Relaxed structures: Pm-3m VIr3(111) on P4/ncc Sr3SiO5(110)

4 cells of VIr3(111) on 1 of Sr3SiO5(110), with [1-21] along [1-10]; the film is strained by +4.9% and +0.4% in the plane and −0.9% along its normal. The learned potential PET-MAD placed the film on the substrate, for up to three pairs of terminations. DFT then relaxed up to 6 Å on each side of the interface, with the rest of the substrate held and the rest of the film rigid, and the same atoms of each slab alone.

The interface (72 Ir, 80 O, 16 Si, 48 Sr and 24 V atoms), relaxed in r2SCAN+rVV10:
240
Lattice="9.7616 0 0 0 10.7872 0 0 0 46.08" pbc="T T F"
O 6.823 2.917 6.871
O 7.824 8.396 6.861
Sr 7.28 5.255 7.047
Sr 7.367 10.729 7.04
Sr 4.749 2.405 7.371
Sr 0.114 7.836 7.37
O 9.662 4.803 7.693
O 4.971 10.264 7.673
O 9.488 0.909 7.889
O 5.175 6.287 7.875
O 3.806 4.108 8.903
O 1.08 9.508 8.916
Sr 7.974 2.668 9.112
Si 4.896 5.316 9.14
Sr 6.672 8.075 9.075
Si 4.853 0.073 9.17
Sr 1.767 2.731 9.25
Si 0.02 5.46 9.163
Si 9.753 10.717 9.152
O 6.092 1.139 9.305
O 8.55 6.54 9.257
Sr 3.108 8.113 9.25
O 3.524 0.998 9.409
O 1.353 6.383 9.39
O 6.298 4.517 9.491
O 8.35 9.922 9.501
O 9.683 4.288 10.297
O 4.945 9.66 10.273
O 0.391 0.925 10.401
O 4.489 6.309 10.387
Sr 4.915 2.737 10.963
Sr 9.722 8.127 10.962
Sr 2.449 0.073 11.616
O 7.398 2.451 11.635
O 2.43 2.983 11.589
Sr 7.368 5.364 11.591
Sr 2.429 5.469 11.614
O 7.244 7.842 11.626
O 2.448 8.368 11.588
Sr 7.269 10.756 11.591
Sr 0 2.697 12.226
Sr 4.881 8.09 12.226
O 4.632 0.995 12.762
O 5.129 4.399 12.762
O 0.248 6.388 12.762
O 9.513 9.792 12.762
O 1.274 0.995 13.787
O 8.488 4.399 13.787
O 3.607 6.388 13.787
O 6.154 9.792 13.787
Si 0 0 14.036
Si 4.881 0 14.036
Sr 3.071 2.697 14.036
Sr 6.69 2.697 14.036
Si 0 5.394 14.036
Si 4.881 5.394 14.036
Sr 1.81 8.09 14.036
Sr 7.952 8.09 14.036
O 8.488 0.995 14.284
O 1.274 4.399 14.284
O 6.154 6.388 14.284
O 3.607 9.792 14.284
O 5.129 0.995 15.309
O 4.632 4.399 15.309
O 9.513 6.388 15.309
O 0.248 9.792 15.309
Sr 0 2.697 15.845
Sr 4.881 8.09 15.845
Sr 7.321 0.075 16.476
O 2.44 2.415 16.476
O 7.321 2.979 16.476
Sr 2.44 5.318 16.476
Sr 7.321 5.469 16.476
O 2.44 7.809 16.476
O 7.321 8.372 16.476
Sr 2.44 10.712 16.476
Sr 4.881 2.697 17.107
Sr 0 8.09 17.107
O 9.513 0.995 17.643
O 0.248 4.399 17.643
O 5.129 6.388 17.643
O 4.632 9.792 17.643
O 6.154 0.995 18.668
O 3.607 4.399 18.668
O 8.488 6.388 18.668
O 1.274 9.792 18.668
Si 0 0 18.917
Si 4.881 0 18.917
Sr 1.81 2.697 18.917
Sr 7.952 2.697 18.917
Si 0 5.394 18.917
Si 4.881 5.394 18.917
Sr 3.071 8.09 18.917
Sr 6.69 8.09 18.917
O 3.607 0.995 19.165
O 6.154 4.399 19.165
O 1.274 6.388 19.165
O 8.488 9.792 19.165
O 0.248 0.995 20.19
O 9.513 4.399 20.19
O 4.632 6.388 20.19
O 5.129 9.792 20.19
Sr 4.913 2.711 20.701
Sr 9.73 8.104 20.7
Sr 2.469 0.062 21.32
O 2.498 2.958 21.344
Sr 2.411 5.456 21.318
O 2.383 8.348 21.337
O 7.303 2.462 21.404
Sr 7.353 5.335 21.405
O 7.347 7.86 21.397
Sr 7.297 10.726 21.392
Sr -0.001 2.688 22.014
Sr 4.889 8.081 21.994
O 4.773 0.904 22.421
O 0.117 6.282 22.417
O 5.16 4.443 22.514
O 9.47 9.858 22.509
O 1.396 0.957 23.549
O 3.512 6.37 23.558
Sr 3.168 2.724 23.725
O 8.42 4.398 23.705
Sr 1.712 8.116 23.715
O 6.222 9.789 23.695
Si 0.011 0.066 23.786
Sr 6.586 2.666 23.848
Si 9.753 5.348 23.764
Si 4.885 5.455 23.779
Sr 8.075 8.073 23.849
Si 4.89 10.743 23.754
O 1.2 4.223 23.897
O 6.052 6.595 23.917
O 3.68 9.618 23.866
O 8.624 1.22 23.961
O 4.713 1.002 24.971
O 4.602 4.464 25.02
O 0.167 6.418 24.96
O 0.294 9.832 25.003
Sr 5.051 8.17 25.547
Sr 9.554 2.801 25.662
Sr 2.474 0.032 25.758
Sr 2.425 5.423 25.757
O 2.652 8.053 26.327
O 2.246 2.661 26.351
V 2.569 8.084 28.046
V 2.363 2.689 28.068
Ir 4.895 1.365 28.446
Ir 4.888 4.029 28.447
V 7.371 0.006 28.528
Ir 9.723 1.298 28.493
Ir 7.193 2.697 28.457
Ir 9.722 4.098 28.497
V 7.373 5.387 28.529
Ir 9.692 6.704 28.479
Ir 4.872 6.76 28.479
Ir 7.163 8.091 28.486
Ir 4.867 9.424 28.478
Ir 9.688 9.477 28.476
Ir 2.244 5.402 28.605
Ir 2.244 10.764 28.603
V 5.546 2.698 30.467
V 5.548 8.088 30.51
Ir 5.699 0.014 30.576
Ir 3.297 1.361 30.597
Ir 8.111 1.356 30.585
Ir 0.818 2.696 30.599
Ir 3.3 4.035 30.602
Ir 8.107 4.037 30.588
V 0.645 5.418 30.554
Ir 5.699 5.38 30.575
Ir 8.111 6.735 30.574
Ir 3.289 6.751 30.619
Ir 0.807 8.091 30.589
Ir 3.293 9.433 30.624
Ir 8.112 9.447 30.574
V 0.645 10.766 30.551
Ir 1.641 1.349 32.747
Ir 1.642 4.044 32.747
Ir 1.627 6.744 32.747
Ir 6.513 6.74 32.749
Ir 1.63 9.436 32.748
Ir 6.512 9.441 32.749
V 4.121 0.004 32.759
Ir 8.941 0.001 32.766
Ir 6.512 1.343 32.757
Ir 4.066 2.696 32.771
V 9.064 2.697 32.792
Ir 6.508 4.05 32.757
V 4.12 5.389 32.76
Ir 8.941 5.393 32.766
Ir 4.066 8.09 32.778
V 9.059 8.091 32.786
Ir 2.479 0.003 34.925
Ir 4.907 1.347 34.923
Ir 0.023 1.353 34.923
V 2.505 2.691 34.858
Ir 7.36 2.7 34.925
Ir 0.026 4.044 34.923
Ir 4.904 4.049 34.923
Ir 2.479 5.396 34.925
V 7.385 5.387 34.858
Ir 0.023 6.746 34.923
Ir 4.907 6.741 34.923
V 2.505 8.084 34.858
Ir 7.36 8.093 34.925
Ir 0.026 9.438 34.923
Ir 4.904 9.443 34.923
V 7.385 10.781 34.858
Ir 5.743 0 37.107
Ir 8.178 1.341 37.104
Ir 3.299 1.353 37.105
Ir 0.863 2.697 37.107
Ir 3.298 4.038 37.104
Ir 8.18 4.05 37.105
Ir 5.743 5.394 37.107
Ir 3.299 6.747 37.105
Ir 8.178 6.735 37.104
Ir 0.863 8.09 37.107
Ir 3.298 9.432 37.104
Ir 8.18 9.443 37.105
V 5.797 2.695 37.183
V 0.916 5.392 37.183
V 5.797 8.089 37.183
V 0.916 10.785 37.183
V 8.981 2.695 39.133
V 4.1 5.391 39.133
V 8.981 8.088 39.133
V 4.1 10.785 39.133
Ir 9.13 0 39.197
Ir 1.707 1.317 39.209
Ir 6.577 1.373 39.21
Ir 4.25 2.697 39.197
Ir 6.587 4.014 39.209
Ir 1.696 4.069 39.21
Ir 9.13 5.393 39.197
Ir 1.707 6.711 39.209
Ir 6.577 6.766 39.21
Ir 4.25 8.09 39.197
Ir 6.587 9.408 39.209
Ir 1.696 9.463 39.21

The strained slab of Pm-3m VIr3(111) alone (72 Ir and 24 V atoms), relaxed in r2SCAN+rVV10:
96
Lattice="9.7616 0 0 0 10.7872 0 0 0 24" pbc="T T F"
Ir 9.735 1.315 6.647
Ir 4.862 1.376 6.645
Ir 4.854 4.011 6.647
Ir 9.743 4.073 6.645
Ir 9.735 6.708 6.647
Ir 4.862 6.77 6.645
Ir 4.854 9.405 6.647
Ir 9.743 9.467 6.645
Ir 2.302 0 6.651
V 7.322 0.002 6.708
V 2.441 2.699 6.708
Ir 7.183 2.697 6.651
Ir 2.302 5.394 6.65
V 7.322 5.395 6.708
V 2.441 8.092 6.708
Ir 7.183 8.09 6.651
V 5.631 2.694 8.641
V 0.75 5.391 8.641
V 5.631 8.088 8.641
V 0.75 10.784 8.641
Ir 8.105 1.343 8.74
Ir 3.227 1.353 8.74
Ir 0.819 2.695 8.742
Ir 3.224 4.04 8.74
Ir 8.107 4.049 8.74
Ir 5.699 5.392 8.742
Ir 3.227 6.746 8.74
Ir 8.105 6.736 8.74
Ir 0.819 8.089 8.742
Ir 3.224 9.433 8.74
Ir 8.107 9.443 8.74
Ir 5.699 10.785 8.742
Ir 8.937 0 10.924
Ir 1.629 1.35 10.921
Ir 6.511 1.344 10.922
Ir 4.056 2.697 10.924
Ir 1.63 4.041 10.922
Ir 6.51 4.046 10.921
Ir 8.937 5.394 10.924
Ir 1.629 6.743 10.921
Ir 6.511 6.738 10.922
Ir 4.056 8.09 10.924
Ir 1.63 9.435 10.922
Ir 6.51 9.44 10.921
V 9.006 2.696 10.982
V 4.125 5.392 10.982
V 9.006 8.089 10.982
V 4.125 10.786 10.982
V 2.498 2.69 13.021
V 7.379 5.386 13.021
V 2.498 8.083 13.021
V 7.379 10.78 13.021
Ir 2.472 0.002 13.089
Ir 4.9 1.347 13.086
Ir 0.017 1.352 13.086
Ir 7.353 2.699 13.089
Ir 0.02 4.043 13.086
Ir 4.897 4.048 13.086
Ir 2.472 5.396 13.089
Ir 0.017 6.745 13.086
Ir 4.9 6.74 13.086
Ir 7.353 8.092 13.089
Ir 0.02 9.437 13.086
Ir 4.897 9.442 13.086
Ir 5.737 -0.001 15.271
Ir 8.172 1.341 15.268
Ir 3.292 1.352 15.269
Ir 0.856 2.696 15.271
V 5.79 2.694 15.347
Ir 3.291 4.037 15.268
Ir 8.173 4.049 15.269
V 0.909 5.391 15.347
Ir 5.737 5.393 15.271
Ir 3.292 6.746 15.269
Ir 8.172 6.734 15.268
Ir 0.856 8.089 15.271
V 5.79 8.088 15.347
Ir 3.291 9.431 15.268
Ir 8.173 9.443 15.269
V 0.909 10.785 15.347
V 8.974 2.694 17.296
V 4.093 5.391 17.296
V 8.974 8.087 17.296
V 4.093 10.784 17.296
Ir 9.124 -0.001 17.36
Ir 1.7 1.316 17.373
Ir 6.571 1.372 17.374
Ir 4.243 2.696 17.36
Ir 6.581 4.013 17.373
Ir 1.69 4.069 17.374
Ir 9.124 5.393 17.36
Ir 1.7 6.71 17.373
Ir 6.571 6.765 17.374
Ir 4.243 8.089 17.36
Ir 6.581 9.407 17.373
Ir 1.69 9.462 17.374

The interface (72 Ir, 80 O, 16 Si, 48 Sr and 24 V atoms), relaxed in r2SCAN+rVV10:
240
Lattice="9.7616 0 0 0 10.7872 0 0 0 48" pbc="T T F"
Sr 5.077 8.151 7.25
O 7.12 8.698 7.64
O 7.098 2.834 7.782
Sr 7.771 0.193 7.931
Sr 7.636 5.139 8.087
Sr 4.956 2.614 8.42
O 5.276 6.203 8.655
O 4.321 9.67 8.85
O 0.051 0.911 8.956
O 0.006 4.439 8.989
O 6.069 0.807 9.631
O 3.73 4.256 9.826
Si 4.945 5.325 10.02
Si 4.733 10.724 10.039
Sr 8.052 2.581 10.226
Sr 1.747 2.79 10.178
O 8.455 6.396 10.226
Sr 6.831 8.172 10.166
Si 0.106 0.001 10.302
O 3.62 1.11 10.318
O 6.244 4.34 10.303
Si 9.751 5.402 10.297
Sr 2.94 8.051 10.321
O 1.29 9.719 10.485
O 8.436 10.006 10.492
O 1.313 6.277 10.61
O 4.702 6.388 11.235
O 5.005 9.794 11.36
O 0.271 1.13 11.488
O 9.517 4.33 11.525
Sr 4.853 2.706 11.977
Sr 9.745 8.091 11.956
Sr 2.423 0.048 12.577
O 7.274 2.366 12.581
O 2.456 3 12.599
Sr 7.34 5.355 12.553
O 7.282 7.873 12.632
Sr 2.447 5.46 12.685
O 2.506 8.277 12.686
Sr 7.285 10.704 12.667
Sr 0 2.697 13.25
Sr 4.881 8.09 13.25
O 4.632 0.995 13.786
O 5.129 4.399 13.786
O 0.248 6.388 13.786
O 9.513 9.792 13.786
O 1.274 0.995 14.811
O 8.488 4.399 14.811
O 3.607 6.388 14.811
O 6.154 9.792 14.811
Si 0 0 15.06
Si 4.881 0 15.06
Sr 3.071 2.697 15.06
Sr 6.69 2.697 15.06
Si 0 5.394 15.06
Si 4.881 5.394 15.06
Sr 1.81 8.09 15.06
Sr 7.952 8.09 15.06
O 8.488 0.995 15.308
O 1.274 4.399 15.308
O 6.154 6.388 15.308
O 3.607 9.792 15.308
O 5.129 0.995 16.334
O 4.632 4.399 16.334
O 9.513 6.388 16.334
O 0.248 9.792 16.334
Sr 0 2.697 16.87
Sr 4.881 8.09 16.87
Sr 7.321 0.075 17.5
O 2.44 2.415 17.5
O 7.321 2.979 17.5
Sr 2.44 5.318 17.5
Sr 7.321 5.469 17.5
O 2.44 7.809 17.5
O 7.321 8.372 17.5
Sr 2.44 10.712 17.5
Sr 4.881 2.697 18.131
Sr 0 8.09 18.131
O 9.513 0.995 18.667
O 0.248 4.399 18.667
O 5.129 6.388 18.667
O 4.632 9.792 18.667
O 6.154 0.995 19.692
O 3.607 4.399 19.692
O 8.488 6.388 19.692
O 1.274 9.792 19.692
Si 0 0 19.941
Si 4.881 0 19.941
Sr 1.81 2.697 19.941
Sr 7.952 2.697 19.941
Si 0 5.394 19.941
Si 4.881 5.394 19.941
Sr 3.071 8.09 19.941
Sr 6.69 8.09 19.941
O 3.607 0.995 20.189
O 6.154 4.399 20.189
O 1.274 6.388 20.189
O 8.488 9.792 20.189
O 0.248 0.995 21.214
O 9.513 4.399 21.214
O 4.632 6.388 21.214
O 5.129 9.792 21.214
Sr 4.887 2.692 21.71
Sr 0.008 8.074 21.732
Sr 2.473 5.44 22.299
O 7.411 7.863 22.343
Sr 7.331 10.753 22.321
Sr 2.463 0.098 22.394
O 2.419 2.993 22.398
Sr 7.293 5.295 22.444
O 2.385 8.342 22.352
O 7.329 2.453 22.463
Sr -0.001 2.721 23.066
Sr 4.848 8.101 23.058
O 4.629 1.026 23.428
O 5.029 4.293 23.499
O 0.347 6.129 23.516
O 9.536 9.857 23.719
O 6.223 9.943 24.41
O 6.149 6.421 24.536
O 1.423 1.075 24.597
O 3.519 6.282 24.586
Sr 7.781 8.11 24.644
Si 4.915 5.401 24.712
Sr 1.813 8.093 24.66
Si 4.861 10.784 24.691
Sr 3.179 2.774 24.765
O 8.554 4.322 24.813
O 3.625 9.709 24.792
Si 0.13 0.121 24.944
Sr 6.633 2.621 24.896
Si 0.041 5.375 24.942
O 8.703 1.198 25.264
O 1.271 4.41 25.502
O 9.614 6.659 25.941
O 4.797 1.001 25.969
O 4.793 4.461 26.033
O 0.589 9.946 26.188
Sr 9.683 2.809 26.9
Sr 2.891 10.673 27.041
Sr 2.916 5.498 27.077
Sr 9.471 8.264 27.572
O 2.336 2.539 27.767
O 2.336 8.01 27.869
V 2.4 2.597 29.45
V 2.479 8.016 29.562
Ir 4.843 1.333 29.993
Ir 9.721 1.266 30.024
Ir 7.16 2.634 30.004
Ir 4.86 3.965 29.986
Ir 9.7 4.034 30.019
Ir 4.837 6.731 30
Ir 7.136 8.031 30.023
Ir 4.841 9.352 29.997
Ir 2.233 5.299 30.062
V 7.346 5.329 30.072
Ir 9.711 6.612 30.076
Ir 9.703 9.481 30.135
Ir 2.237 10.742 30.069
V 7.347 10.732 30.087
V 5.575 2.655 32.017
V 5.58 8.049 32.047
Ir 3.224 1.296 32.134
Ir 8.077 1.295 32.117
Ir 3.245 3.993 32.133
Ir 8.062 3.986 32.114
Ir 5.652 5.339 32.1
V 0.733 5.354 32.098
Ir 3.212 6.686 32.129
Ir 8.06 6.69 32.128
Ir 3.231 9.387 32.135
Ir 8.016 9.366 32.143
Ir 5.647 10.738 32.103
V 0.753 10.778 32.113
Ir 0.747 2.647 32.161
Ir 0.748 8.022 32.177
Ir 1.603 1.3 34.297
Ir 6.476 1.292 34.29
Ir 4.025 2.642 34.302
V 9.018 2.642 34.32
Ir 1.609 3.991 34.291
Ir 6.473 3.996 34.29
V 4.066 5.334 34.286
Ir 8.901 5.334 34.304
Ir 1.606 6.687 34.302
Ir 6.469 6.681 34.294
Ir 4.025 8.034 34.3
V 9.019 8.035 34.324
Ir 1.605 9.384 34.297
Ir 6.455 9.396 34.303
V 4.066 10.736 34.29
Ir 8.9 10.731 34.304
V 2.469 2.637 36.398
V 7.349 5.334 36.398
V 2.469 8.031 36.398
V 7.349 10.728 36.398
Ir 4.871 1.294 36.462
Ir 9.749 1.299 36.463
Ir 7.324 2.647 36.465
Ir 4.868 3.996 36.463
Ir 9.752 3.991 36.462
Ir 2.443 5.343 36.465
Ir 4.871 6.688 36.462
Ir 9.749 6.693 36.463
Ir 7.324 8.04 36.465
Ir 4.868 9.39 36.463
Ir 9.752 9.384 36.462
Ir 2.443 10.737 36.465
Ir 3.263 1.3 38.645
Ir 8.143 1.288 38.644
Ir 0.827 2.644 38.647
Ir 3.262 3.985 38.644
Ir 8.143 3.997 38.645
Ir 5.707 5.34 38.647
Ir 3.263 6.694 38.645
Ir 8.143 6.682 38.644
Ir 0.827 8.037 38.647
Ir 3.262 9.379 38.644
Ir 8.143 9.39 38.645
Ir 5.707 10.734 38.647
V 5.761 2.642 38.723
V 0.88 5.339 38.723
V 5.761 8.036 38.723
V 0.88 10.732 38.723
Ir 1.671 1.264 40.749
Ir 4.213 2.643 40.737
V 8.945 2.641 40.672
Ir 6.551 3.961 40.749
V 4.064 5.338 40.672
Ir 9.094 5.34 40.737
Ir 1.671 6.657 40.749
Ir 4.213 8.037 40.737
V 8.945 8.035 40.672
Ir 6.551 9.354 40.749
V 4.064 10.732 40.672
Ir 9.094 10.734 40.737
Ir 6.541 1.319 40.75
Ir 1.66 4.016 40.75
Ir 6.541 6.713 40.75
Ir 1.66 9.41 40.75
